Relaxed point defects in Gd3AlO6 (Cmc21)

Each is one defect in a periodic cell, named by the atoms that it adds and removes. Nearby atoms may have rearranged, and its site needn't be the most stable one. Unless it was free, the lattice is the bulk crystal's, which may come from another functional.

One interstitial S atom (Al8Gd24O48S, net moment 56 μB), relaxed in r2SCAN with the lattice free:
81
Lattice="-9.0097 0.0302 -5.4583 18.0193 0.0003 0.0001 -0.0002 -11.2994 0.0629" pbc="T T T"
Gd -0.005 -10.094 -5.383
Gd 9.021 -10.094 -5.384
Gd 4.508 -4.444 -5.405
Gd -7.256 -6.84 -5.168
Gd -1.747 -6.839 -5.167
Gd 1.724 -6.79 -5.183
Gd 7.292 -6.79 -5.183
Gd 2.497 -1.425 -5.186
Gd 6.517 -1.424 -5.185
Gd -6.208 -1.131 -5.24
Gd -2.796 -1.13 -5.24
Al -4.502 -9.056 -5.013
Al 4.508 -8.937 -4.991
Al -0.094 -3.488 -4.944
Al 9.109 -3.488 -4.944
O -4.501 -10.74 -4.523
O -0.093 -5.148 -4.324
O 9.107 -5.148 -4.324
O -5.858 -8.321 -4.105
O -3.145 -8.321 -4.105
O 3.12 -8.234 -4.122
O 5.896 -8.233 -4.122
O -1.426 -2.677 -4.109
O 10.441 -2.677 -4.108
O -4.502 -2.456 -4.139
O 4.507 -2.404 -4.056
O 4.509 -10.483 -3.989
O 0.005 -8.044 -3.994
O 9.011 -8.044 -3.994
O 1.247 -2.796 -3.996
O 7.768 -2.796 -3.996
O 1.407 -11.173 -3.889
O 7.609 -11.173 -3.889
O -1.448 -11.087 -3.886
O 10.464 -11.087 -3.886
O -5.941 -5.453 -3.93
O -3.063 -5.452 -3.93
O 3.049 -5.414 -3.918
O 5.966 -5.414 -3.918
Gd -4.502 -6.765 -2.696
Gd 4.508 -6.786 -2.694
Gd -0.041 -1.153 -2.693
Gd 9.057 -1.153 -2.694
Gd 10.745 -4.45 -2.467
Gd -1.73 -4.45 -2.467
Gd 2.771 -10.078 -2.447
Gd 6.245 -10.077 -2.447
Gd -2.721 -10 -2.431
Gd 11.737 -10 -2.431
Gd 1.718 -4.469 -2.399
Gd 7.297 -4.468 -2.399
Al 13.517 -2.258 -2.399
Al 4.507 -2.211 -2.294
O 13.517 -0.459 -2.267
Al 0.026 -7.822 -2.237
Al 8.99 -7.821 -2.237
O 0.014 -6.158 -1.597
O 9.003 -6.157 -1.597
O 4.507 -0.565 -1.635
O 12.171 -2.91 -1.454
O 14.863 -2.909 -1.454
O -1.33 -8.572 -1.354
O 1.369 -8.584 -1.359
O 7.647 -8.583 -1.359
O 10.346 -8.572 -1.354
O 3.14 -2.964 -1.419
O 5.875 -2.963 -1.419
O 4.508 -8.828 -1.309
O 13.518 -8.596 -1.301
O 3.061 -5.824 -1.189
O 5.955 -5.824 -1.189
O 12.058 -5.753 -1.185
O 14.977 -5.753 -1.185
O -0.052 -3.221 -1.22
O 9.067 -3.22 -1.219
O -1.422 -0.169 -1.223
O 10.437 -0.169 -1.223
O 1.441 -0.148 -1.226
O 7.574 -0.147 -1.226
S 13.517 -11.241 -0.476
Gd 4.508 -4.476 0.02
